Relaxed surfaces of HoMgCd (P-62m)

Miller indices refer to the conventional cell with roughly a = 7.5 Å, c = 4.5 Å. A slab's termination, or an adsorbate's site, needn't be the most stable one. Unless it was free, the lattice is the bulk crystal's, which may come from another functional.

A (0001) slab (9 Cd, 9 Ho and 9 Mg atoms), relaxed in r2SCAN with the first 9 atoms held:
27
Lattice="7.3552 0 0 -3.6776 6.3698 0 0 0 27.1143" pbc="T T F"
Mg 1.762 0 12.38
Mg -0.881 1.526 12.38
Cd 3.678 2.123 12.38
Cd 0 4.247 12.38
Mg 2.796 4.844 12.38
Cd 0 0 14.735
Ho 4.23 0 14.735
Ho 1.562 2.706 14.735
Ho -2.115 3.664 14.735
Mg 1.771 0 7.753
Mg -0.885 1.533 7.753
Cd 3.678 2.123 7.806
Cd 0 4.247 7.806
Mg 2.792 4.836 7.753
Ho 4.233 0 10.047
Ho 1.561 2.703 10.047
Ho -2.117 3.666 10.047
Cd 0 0 10.071
Mg 1.75 0 17.074
Mg -0.875 1.515 17.074
Cd 3.678 2.123 17.06
Cd 0 4.247 17.06
Mg 2.803 4.854 17.074
Ho 4.244 0 19.232
Ho 1.555 2.694 19.232
Ho -2.122 3.676 19.232
Cd 0 0 19.58

A (10-11) slab (9 Cd, 9 Ho and 9 Mg atoms), relaxed in r2SCAN with the first 9 atoms held:
27
Lattice="7.3552 0 0 3.6776 7.9218 0 0 0 26.0783" pbc="T T F"
Mg 2.796 5.295 11.457
Cd 7.355 4.815 11.812
Cd 0 0 12.443
Ho 4.23 0 12.443
Cd 3.678 3.107 13.074
Mg 6.474 2.627 13.429
Ho 5.24 5.746 14.052
Mg 1.762 1.4 14.337
Ho 8.918 4.976 14.621
Mg 2.877 2.878 7.874
Cd 7.25 2.355 8.126
Cd 4.001 5.368 8.539
Ho 7.937 5.314 8.873
Cd 3.659 0.517 9.324
Mg 10.132 7.853 9.597
Ho 5.204 3.055 10.319
Mg 5.465 6.636 10.62
Ho 1.522 2.213 10.855
Mg 6.508 0.136 15.187
Cd 7.376 7.597 15.517
Ho 4.215 2.809 16.149
Cd 7.274 2.748 16.352
Cd 3.719 5.9 16.946
Mg 6.521 5.371 17.302
Ho 1.648 0.593 17.576
Mg 9.216 4.069 18.059
Ho 8.966 7.838 18.07

A (11-22) slab (18 Cd, 18 Ho and 18 Mg atoms), relaxed in r2SCAN with the first 21 atoms held:
54
Lattice="8.7338 0 0 0 12.7395 0 0 0 27.2388" pbc="T T F"
Cd 2.54 0 11.636
Cd 6.907 2.123 11.636
Cd 6.907 10.616 11.636
Ho 2.074 6.37 11.934
Ho 1.224 2.706 12.479
Ho 1.224 10.033 12.479
Mg 5.423 6.37 12.587
Mg 4.552 1.526 13.144
Mg 4.552 11.213 13.144
Cd 3.81 4.247 13.619
Cd 8.177 6.37 13.619
Cd 3.81 8.493 13.619
Ho 7.711 0 13.918
Ho 6.861 3.664 14.462
Ho 6.861 9.076 14.462
Mg 2.325 0 14.57
Mg 1.455 4.844 15.127
Mg 1.455 7.896 15.127
Cd 5.079 0 15.603
Cd 0.713 2.123 15.603
Cd 0.713 10.616 15.603
Cd 8.206 0 8.036
Ho 8.385 6.37 8.344
Ho 7.338 2.907 8.728
Mg 3.075 6.37 8.721
Ho 7.338 9.832 8.728
Mg 2.048 1.529 9.062
Mg 2.048 11.21 9.062
Cd 1.33 4.195 9.588
Cd 5.704 6.37 9.555
Cd 1.33 8.545 9.588
Ho 5.226 0 9.97
Ho 4.328 3.7 10.575
Ho 4.328 9.039 10.575
Mg 8.587 0 10.773
Mg 7.689 4.845 11.224
Mg 7.689 7.894 11.224
Ho 4.55 6.37 15.902
Ho 3.7 2.696 16.413
Ho 3.7 10.044 16.413
Mg 7.869 6.37 16.563
Mg 7.051 1.499 17.165
Mg 7.051 11.241 17.165
Cd 6.187 4.226 17.534
Cd 6.187 8.513 17.534
Cd 1.838 6.37 17.6
Ho 1.398 0 17.728
Ho 0.566 3.708 18.201
Ho 0.566 9.032 18.201
Mg 4.727 0 18.472
Mg 3.758 4.827 18.942
Mg 3.758 7.913 18.942
Cd 2.991 2.07 19.405
Cd 2.991 10.669 19.405
